Relaxed structures: I-42d AgInS2(101) on Fm-3m PbTe(110)

3 cells of AgInS2(101) on 4 of PbTe(110), with [13-1] along [1-1-1]; the film is strained by +4.4% and +2.7% in the plane and −4.6% along its normal. The learned potential PET-MAD placed the film on the substrate, for up to three pairs of terminations. DFT then relaxed up to 6 Å on each side of the interface, with the rest of the substrate held and the rest of the film rigid, and the same atoms of each slab alone.

The interface (30 Ag, 30 In, 40 Pb, 60 S and 40 Te atoms), relaxed in r2SCAN+rVV10:
200
Lattice="9.2034 6.5078 0 -9.2034 6.5078 0 0 0 60.48" pbc="T T F"
Te -6.905 6.439 6.998
Te -2.303 6.439 6.998
Te 2.298 6.439 6.998
Te 6.9 6.439 6.998
Pb -2.302 3.416 7.175
Pb 2.299 3.416 7.175
Pb -2.302 9.924 7.175
Pb 2.299 9.924 7.175
Pb -4.602 6.506 9.105
Pb 0 6.506 9.105
Pb 4.601 6.506 9.105
Pb 0 13.014 9.105
Te -0.003 3.228 9.228
Te -4.604 9.736 9.228
Te -0.003 9.736 9.228
Te 4.599 9.736 9.228
Pb -2.301 3.254 11.639
Pb 2.301 3.254 11.639
Te -6.902 6.508 11.639
Te -2.301 6.508 11.639
Te 2.301 6.508 11.639
Te 6.902 6.508 11.639
Pb -2.301 9.762 11.639
Pb 2.301 9.762 11.639
Pb 0 0 13.94
Te -4.602 3.254 13.94
Te 0 3.254 13.94
Te 4.602 3.254 13.94
Pb -4.602 6.508 13.94
Pb 0 6.508 13.94
Pb 4.602 6.508 13.94
Te 0 9.762 13.94
Pb -2.301 3.254 16.24
Pb 2.301 3.254 16.24
Te -6.902 6.508 16.24
Te -2.301 6.508 16.24
Te 2.301 6.508 16.24
Te 6.902 6.508 16.24
Pb -2.301 9.762 16.24
Pb 2.301 9.762 16.24
Pb 0 0 18.541
Te -4.602 3.254 18.541
Te 0 3.254 18.541
Te 4.602 3.254 18.541
Pb -4.602 6.508 18.541
Pb 0 6.508 18.541
Pb 4.602 6.508 18.541
Te 0 9.762 18.541
Pb -2.301 3.254 20.842
Pb 2.301 3.254 20.842
Te -6.902 6.508 20.842
Te -2.301 6.508 20.842
Te 2.301 6.508 20.842
Te 6.902 6.508 20.842
Pb -2.301 9.762 20.842
Pb 2.301 9.762 20.842
Pb 0 0 23.143
Te -4.602 3.254 23.143
Te 0 3.254 23.143
Te 4.602 3.254 23.143
Pb -4.602 6.508 23.143
Pb 0 6.508 23.143
Pb 4.602 6.508 23.143
Te 0 9.762 23.143
Te -6.947 6.514 25.329
Pb 2.451 3.243 25.407
Pb 2.429 9.789 25.357
Te -2.277 6.529 25.538
Pb -2.37 3.286 25.627
Te 2.322 6.462 25.609
Pb -2.134 9.824 25.563
Te 6.923 6.513 25.657
Pb -4.608 6.501 27.574
Te 0.307 9.725 27.565
Te 4.46 9.778 27.577
Te -4.532 9.726 27.744
Pb 0.003 0.188 27.794
Pb 0.103 6.54 27.82
Pb 4.586 6.733 27.888
Te -0.545 3.27 28.19
S 2.164 5.776 29.818
S -1.514 11.921 29.78
S -3.595 5.843 30.116
In 3.418 3.634 30.231
In -2.456 3.616 30.27
In 0.143 10.146 30.354
S 2.102 1.526 30.565
S -1.001 8.013 30.82
S 5.2 8.206 30.752
In -5.66 6.209 31.455
In 0.472 6.181 31.624
In 6.375 6.234 31.675
S 1.964 10.812 31.927
S 4.933 4.229 32.145
S -0.932 4.206 32.207
Ag 0.543 2.092 32.481
Ag -2.674 8.744 32.607
Ag 3.505 8.834 32.558
S -4.28 6.893 33.405
S 8.019 6.887 33.397
S 1.954 6.973 33.432
Ag -2.644 5.008 33.974
Ag 0.466 11.479 33.968
Ag 3.392 4.978 34.107
S 1.921 2.94 34.568
S -4.173 2.996 34.574
S -1.105 9.501 34.569
In -5.725 7.647 35.244
In 0.411 7.647 35.244
In 6.546 7.647 35.244
S -7.1 5.653 35.828
S -0.965 5.653 35.828
S 5.171 5.653 35.828
In 0.411 3.658 36.417
In -2.657 10.166 36.417
In 3.479 10.166 36.417
S -1.074 1.756 37.058
S -4.142 8.263 37.058
S 1.994 8.263 37.058
Ag -2.717 6.211 37.637
Ag 3.418 6.211 37.637
Ag 0.351 12.719 37.637
S -4.241 4.258 38.313
S 1.895 4.258 38.313
S -1.173 10.765 38.313
Ag -2.725 2.306 38.99
Ag -5.793 8.813 38.99
Ag 0.342 8.813 38.99
S -7.206 6.756 39.573
S -1.071 6.756 39.573
S 5.065 6.756 39.573
In -5.725 4.848 40.213
In 0.411 4.848 40.213
In 6.546 4.848 40.213
S -0.965 2.854 40.797
S -4.033 9.361 40.797
S 2.103 9.361 40.797
In 0.411 0.859 41.386
In -2.657 7.367 41.386
In 3.479 7.367 41.386
S -4.142 5.464 42.027
S 1.993 5.464 42.027
S -1.074 11.972 42.027
Ag -2.717 3.412 42.606
Ag 3.419 3.412 42.606
Ag 0.351 9.92 42.606
S 1.895 1.459 43.283
S -1.173 7.966 43.283
S 4.963 7.966 43.283
Ag -5.793 6.014 43.96
Ag 0.342 6.014 43.96
Ag 6.478 6.014 43.96
S -1.071 3.957 44.542
S 5.065 3.957 44.542
S 1.997 10.465 44.542
In 0.411 2.05 45.183
In -2.657 8.557 45.183
In 3.479 8.557 45.183
S -4.033 6.563 45.767
S 2.103 6.563 45.767
S 8.239 6.563 45.767
In -2.657 4.568 46.356
In 3.479 4.568 46.356
In 0.411 11.076 46.356
S 1.993 2.665 46.996
S -1.074 9.173 46.996
S 5.061 9.173 46.996
Ag -5.785 7.121 47.576
Ag 0.351 7.121 47.576
Ag 6.486 7.121 47.576
S -7.308 5.167 48.252
S -1.173 5.167 48.252
S 4.963 5.167 48.252
Ag 0.342 3.216 48.929
Ag -2.725 9.723 48.929
Ag 3.41 9.723 48.929
S -1.101 1.213 49.501
S -4.169 7.72 49.501
S 1.967 7.72 49.501
In -2.638 5.865 50.125
In 3.498 5.865 50.125
In 0.43 12.373 50.125
S -3.995 3.855 50.705
S 2.141 3.855 50.705
S -0.927 10.363 50.705
In -2.554 1.915 51.433
In -5.622 8.423 51.433
In 0.514 8.423 51.433
S -7.083 6.399 51.905
S -0.948 6.399 51.905
S 5.188 6.399 51.905
Ag 0.107 3.971 52.097
Ag -2.96 10.479 52.097
Ag 3.175 10.479 52.097
Ag 0.364 1.154 52.887
Ag -2.704 7.662 52.887
Ag 3.431 7.662 52.887
S -1.416 2.585 53.472
S -4.484 9.093 53.472
S 1.651 9.093 53.472

The strained slab of I-42d AgInS2(101) alone (30 Ag, 30 In and 60 S atoms), relaxed in r2SCAN+rVV10:
120
Lattice="9.2034 6.5078 0 -9.2034 6.5078 0 0 0 38.4" pbc="T T F"
S -4.076 5.64 7.331
S 2.059 5.639 7.332
S -1.007 12.146 7.332
S 2.083 1.704 8.268
S -0.985 8.212 8.269
S 5.152 8.215 8.27
In -3.012 3.885 8.54
In 3.122 3.883 8.541
In 0.056 10.389 8.541
In -5.701 6.337 9
In 0.435 6.336 9.001
In 6.57 6.338 9.001
S -0.942 4.331 9.761
S 5.19 4.334 9.761
S 2.123 10.841 9.761
Ag 0.497 2.193 10.188
Ag -2.573 8.705 10.187
Ag 3.564 8.704 10.189
S -4.26 6.96 10.962
S 1.877 6.96 10.963
S 8.012 6.96 10.963
Ag -2.676 5.051 11.568
Ag 3.458 5.051 11.571
Ag 0.391 11.559 11.569
S -4.142 3.018 12.185
S 1.992 3.017 12.186
S -1.076 9.525 12.185
In -5.71 7.658 12.84
In 0.425 7.658 12.84
In 6.561 7.658 12.84
S -7.086 5.663 13.424
S -0.951 5.663 13.424
S 5.185 5.663 13.424
In 0.425 3.669 14.013
In -2.643 10.176 14.013
In 3.493 10.176 14.013
S -1.06 1.766 14.654
S -4.128 8.274 14.654
S 2.008 8.274 14.654
Ag -2.703 6.222 15.233
Ag 3.433 6.222 15.233
Ag 0.365 12.729 15.233
S -4.227 4.268 15.91
S 1.909 4.268 15.91
S -1.159 10.776 15.91
Ag -2.711 2.316 16.587
Ag -5.779 8.824 16.587
Ag 0.357 8.824 16.587
S -7.192 6.766 17.169
S -1.056 6.766 17.169
S 5.079 6.766 17.169
In -5.71 4.859 17.81
In 0.425 4.859 17.81
In 6.561 4.859 17.81
S -0.951 2.864 18.394
S -4.019 9.372 18.394
S 2.117 9.372 18.394
In 0.425 0.87 18.983
In -2.642 7.377 18.983
In 3.493 7.377 18.983
S -4.128 5.475 19.623
S 2.008 5.475 19.623
S -1.06 11.982 19.623
Ag -2.703 3.423 20.203
Ag 3.433 3.423 20.203
Ag 0.365 9.931 20.203
S 1.909 1.469 20.879
S -1.159 7.977 20.879
S 4.977 7.977 20.879
Ag -5.779 6.025 21.556
Ag 0.357 6.025 21.556
Ag 6.492 6.025 21.556
S -1.056 3.967 22.139
S 5.079 3.967 22.139
S 2.011 10.475 22.139
In 0.425 2.06 22.779
In -2.643 8.568 22.779
In 3.493 8.568 22.779
S -4.019 6.573 23.363
S 2.117 6.573 23.363
S 8.253 6.573 23.363
In -2.643 4.578 23.952
In 3.493 4.578 23.952
In 0.425 11.086 23.952
S 2.008 2.676 24.593
S -1.06 9.183 24.593
S 5.075 9.183 24.593
Ag -5.771 7.131 25.172
Ag 0.365 7.131 25.172
Ag 6.5 7.131 25.172
S -7.294 5.178 25.849
S -1.159 5.178 25.849
S 4.977 5.178 25.849
Ag 0.357 3.226 26.525
Ag -2.711 9.734 26.525
Ag 3.424 9.734 26.525
S -1.087 1.223 27.098
S -4.155 7.731 27.098
S 1.981 7.731 27.098
In -2.624 5.876 27.722
In 3.512 5.876 27.722
In 0.444 12.383 27.722
S -3.981 3.865 28.301
S 2.155 3.865 28.301
S -0.913 10.373 28.301
In -2.54 1.926 29.029
In -5.608 8.433 29.029
In 0.528 8.433 29.029
S -7.069 6.41 29.502
S -0.933 6.41 29.502
S 5.202 6.41 29.502
Ag 0.121 3.981 29.694
Ag -2.946 10.489 29.694
Ag 3.189 10.489 29.694
Ag 0.378 1.165 30.483
Ag -2.69 7.672 30.483
Ag 3.445 7.672 30.483
S -1.402 2.595 31.069
S -4.47 9.103 31.069
S 1.665 9.103 31.069

The interface (30 Ag, 30 In, 40 Pb, 60 S and 40 Te atoms), relaxed in r2SCAN+rVV10:
200
Lattice="9.2034 6.5078 0 -9.2034 6.5078 0 0 0 60.48" pbc="T T F"
Te -6.905 6.439 7.033
Te -2.303 6.439 7.033
Te 2.298 6.439 7.033
Te 6.9 6.439 7.033
Pb -2.302 3.416 7.21
Pb 2.299 3.416 7.21
Pb -2.302 9.924 7.21
Pb 2.299 9.924 7.21
Pb -4.602 6.506 9.141
Pb 0 6.506 9.141
Pb 4.601 6.506 9.141
Pb 0 13.014 9.141
Te -0.003 3.228 9.263
Te -4.604 9.736 9.263
Te -0.003 9.736 9.263
Te 4.599 9.736 9.263
Pb -2.301 3.254 11.674
Pb 2.301 3.254 11.674
Te -6.902 6.508 11.674
Te -2.301 6.508 11.674
Te 2.301 6.508 11.674
Te 6.902 6.508 11.674
Pb -2.301 9.762 11.674
Pb 2.301 9.762 11.674
Pb 0 0 13.975
Te -4.602 3.254 13.975
Te 0 3.254 13.975
Te 4.602 3.254 13.975
Pb -4.602 6.508 13.975
Pb 0 6.508 13.975
Pb 4.602 6.508 13.975
Te 0 9.762 13.975
Pb -2.301 3.254 16.276
Pb 2.301 3.254 16.276
Te -6.902 6.508 16.276
Te -2.301 6.508 16.276
Te 2.301 6.508 16.276
Te 6.902 6.508 16.276
Pb -2.301 9.762 16.276
Pb 2.301 9.762 16.276
Pb 0 0 18.577
Te -4.602 3.254 18.577
Te 0 3.254 18.577
Te 4.602 3.254 18.577
Pb -4.602 6.508 18.577
Pb 0 6.508 18.577
Pb 4.602 6.508 18.577
Te 0 9.762 18.577
Pb -2.301 3.254 20.878
Pb 2.301 3.254 20.878
Te -6.902 6.508 20.878
Te -2.301 6.508 20.878
Te 2.301 6.508 20.878
Te 6.902 6.508 20.878
Pb -2.301 9.762 20.878
Pb 2.301 9.762 20.878
Pb 0 0 23.179
Te -4.602 3.254 23.179
Te 0 3.254 23.179
Te 4.602 3.254 23.179
Pb -4.602 6.508 23.179
Pb 0 6.508 23.179
Pb 4.602 6.508 23.179
Te 0 9.762 23.179
Te -2.333 6.535 25.303
Te 2.264 6.556 25.499
Pb 2.248 9.74 25.475
Pb -2.213 3.201 25.56
Pb 2.329 3.289 25.554
Te -6.953 6.545 25.575
Te 6.963 6.511 25.641
Pb -2.368 9.787 25.604
Pb -4.529 6.364 27.413
Pb -0.057 6.428 27.6
Te 0.013 3.361 27.737
Te -4.552 3.268 27.793
Te 4.554 3.284 27.754
Pb 4.767 6.377 27.786
Te -0.004 9.941 27.908
Pb -8.678 6.505 28.208
Ag -2.173 2.402 29.193
Ag 1.947 8.792 29.437
S -6.285 6.201 29.92
S 6.571 6.508 29.933
Ag -4.623 8.037 29.992
S 0.735 6.532 30.238
Ag -1.226 10.869 30.315
Ag -4.223 4.381 30.376
Ag 1.452 4.302 31.059
S -2.627 8.831 31.238
S 0.241 2.187 31.264
S 3.543 8.898 31.375
In -1.068 6.949 31.837
In 5.04 6.933 31.823
In -7.431 6.879 32.006
S -2.594 4.974 32.221
S 3.624 4.91 32.26
S 0.362 11.347 32.358
In -4.261 9.459 33.041
In -1.268 2.987 33.053
In 1.812 9.435 33.084
S -5.785 7.598 33.724
S 6.451 7.627 33.75
S 0.338 7.571 33.8
Ag 1.946 5.541 34.084
Ag -4.218 5.556 34.124
Ag -1.22 12.124 34.181
S 0.205 3.777 34.899
S -2.862 10.285 34.899
S 3.273 10.285 34.899
Ag 1.721 1.826 35.576
Ag -1.347 8.333 35.576
Ag 4.788 8.333 35.576
S -2.76 6.276 36.158
S 3.375 6.276 36.158
S 0.308 12.783 36.158
In -1.279 4.368 36.798
In 4.857 4.368 36.798
In 1.789 10.876 36.798
S -2.654 2.374 37.382
S -5.722 8.881 37.382
S 0.413 8.881 37.382
In -4.346 6.887 37.971
In 1.79 6.887 37.971
In 7.925 6.887 37.971
S -5.831 4.984 38.612
S 0.304 4.984 38.612
S 6.44 4.984 38.612
Ag 1.729 2.932 39.191
Ag -1.339 9.44 39.191
Ag 4.797 9.44 39.191
S 0.205 0.978 39.868
S -2.862 7.486 39.868
S 3.273 7.486 39.868
Ag -7.483 5.534 40.545
Ag -1.347 5.534 40.545
Ag 4.788 5.534 40.545
S -2.76 3.477 41.127
S 3.376 3.477 41.127
S 0.308 9.984 41.127
In -1.278 1.569 41.768
In -4.346 8.077 41.768
In 1.789 8.077 41.768
S -5.722 6.082 42.352
S 0.413 6.082 42.352
S 6.549 6.082 42.352
In -4.346 4.088 42.941
In 1.79 4.088 42.941
In -1.278 10.596 42.941
S 0.304 2.185 43.581
S -2.764 8.693 43.581
S 3.372 8.693 43.581
Ag -7.474 6.641 44.161
Ag -1.339 6.641 44.161
Ag 4.797 6.641 44.161
S -2.862 4.687 44.837
S 3.273 4.687 44.837
S 0.205 11.195 44.837
Ag -1.347 2.735 45.514
Ag -4.415 9.243 45.514
Ag 1.721 9.243 45.514
S -5.828 7.185 46.097
S 0.308 7.186 46.097
S 6.443 7.186 46.097
In -4.346 5.278 46.737
In 1.789 5.278 46.737
In -1.279 11.786 46.737
S 0.413 3.283 47.321
S -2.654 9.791 47.321
S 3.481 9.791 47.321
In 1.79 1.289 47.91
In -1.278 7.797 47.91
In 4.857 7.797 47.91
S -2.764 5.894 48.551
S 3.372 5.894 48.551
S 0.304 12.402 48.551
Ag -1.305 3.867 49.192
Ag 4.83 3.867 49.192
Ag 1.763 10.375 49.192
S -5.956 8.466 49.792
S 0.18 8.466 49.792
S 6.316 8.466 49.792
Ag -4.273 6.71 50.546
Ag 1.862 6.71 50.546
Ag 7.998 6.71 50.546
S -5.7 4.572 50.995
S 0.436 4.572 50.995
S -2.632 11.08 50.995
In 1.812 2.566 51.76
In -1.256 9.074 51.76
In 4.879 9.074 51.76
In -1.636 5.017 52.208
In 4.5 5.017 52.208
In 1.432 11.525 52.208
S 0.387 0.684 52.472
S -2.681 7.192 52.472
S 3.455 7.192 52.472
S -2.686 3.258 53.423
S 3.449 3.258 53.423
S 0.381 9.766 53.423

The strained slab of I-42d AgInS2(101) alone (30 Ag, 30 In and 60 S atoms), relaxed in r2SCAN+rVV10:
120
Lattice="9.2034 6.5078 0 -9.2034 6.5078 0 0 0 38.4" pbc="T T F"
S -6.172 6.359 7.33
S -0.035 6.36 7.331
S 6.1 6.359 7.332
Ag -1.312 1.264 7.92
Ag -4.381 7.771 7.918
Ag 1.757 7.771 7.918
Ag -4.662 4.944 8.683
Ag 1.473 4.944 8.684
Ag -1.594 11.451 8.683
S 0.441 2.52 8.913
S -2.627 9.027 8.912
S 3.509 9.029 8.912
In -7.295 7.01 9.384
In -1.16 7.01 9.384
In 4.976 7.01 9.383
S -2.605 5.05 10.056
S 3.531 5.05 10.056
S 0.462 11.557 10.056
In -1.261 3.046 10.687
In -4.328 9.553 10.687
In 1.806 9.554 10.688
S -5.855 7.702 11.324
S 0.281 7.702 11.324
S 6.416 7.702 11.323
Ag -4.359 5.68 11.822
Ag 1.777 5.68 11.822
Ag 7.912 5.68 11.822
S 0.191 3.808 12.546
S -2.877 10.316 12.546
S 3.259 10.316 12.546
Ag 1.706 1.856 13.223
Ag -1.362 8.364 13.223
Ag 4.774 8.364 13.223
S -8.91 6.306 13.805
S -2.775 6.306 13.805
S 3.361 6.306 13.805
In -1.293 4.399 14.445
In 4.842 4.399 14.445
In 1.775 10.907 14.445
S -2.669 2.405 15.03
S -5.737 8.912 15.03
S 0.399 8.912 15.03
In -4.361 6.918 15.618
In 1.775 6.918 15.618
In 7.91 6.918 15.618
S -5.846 5.015 16.259
S 0.289 5.015 16.259
S 6.425 5.015 16.259
Ag 1.714 2.963 16.838
Ag -1.353 9.471 16.838
Ag 4.782 9.471 16.838
S 0.191 1.009 17.515
S -2.877 7.517 17.515
S 3.259 7.517 17.515
Ag -7.497 5.565 18.192
Ag -1.362 5.565 18.192
Ag 4.774 5.565 18.192
S -2.775 3.508 18.774
S 3.361 3.508 18.774
S 0.293 10.015 18.774
In -1.293 1.6 19.415
In -4.361 8.108 19.415
In 1.775 8.108 19.415
S -5.737 6.113 19.999
S 0.399 6.113 19.999
S 6.535 6.113 19.999
In -4.361 4.119 20.588
In 1.775 4.119 20.588
In -1.293 10.627 20.588
S 0.289 2.216 21.228
S -2.778 8.724 21.228
S 3.357 8.724 21.228
Ag -7.489 6.672 21.808
Ag -1.353 6.672 21.808
Ag 4.782 6.672 21.808
S -2.877 4.718 22.484
S 3.259 4.718 22.484
S 0.191 11.226 22.484
Ag -1.362 2.766 23.161
Ag -4.429 9.274 23.161
Ag 1.706 9.274 23.161
S -5.843 7.216 23.744
S 0.293 7.216 23.744
S 6.429 7.216 23.744
In -4.361 5.309 24.384
In 1.775 5.309 24.384
In -1.293 11.817 24.384
S 0.399 3.314 24.968
S -2.669 9.822 24.968
S 3.467 9.822 24.968
In 1.775 1.32 25.557
In -1.293 7.828 25.557
In 4.843 7.828 25.557
S -2.778 5.925 26.198
S 3.357 5.925 26.198
S 0.289 12.433 26.198
Ag -1.32 3.898 26.839
Ag 4.816 3.898 26.839
Ag 1.748 10.406 26.839
S -5.97 8.497 27.439
S 0.165 8.497 27.439
S 6.301 8.497 27.439
Ag -4.288 6.74 28.193
Ag 1.848 6.74 28.193
Ag 7.983 6.741 28.193
S -5.714 4.603 28.642
S 0.421 4.603 28.642
S -2.647 11.111 28.642
In 1.797 2.597 29.407
In -1.271 9.105 29.407
In 4.865 9.105 29.407
In -1.651 5.048 29.855
In 4.485 5.048 29.855
In 1.417 11.556 29.855
S 0.373 0.715 30.119
S -2.695 7.223 30.119
S 3.441 7.223 30.119
S -2.701 3.289 31.07
S 3.435 3.289 31.07
S 0.367 9.797 31.07
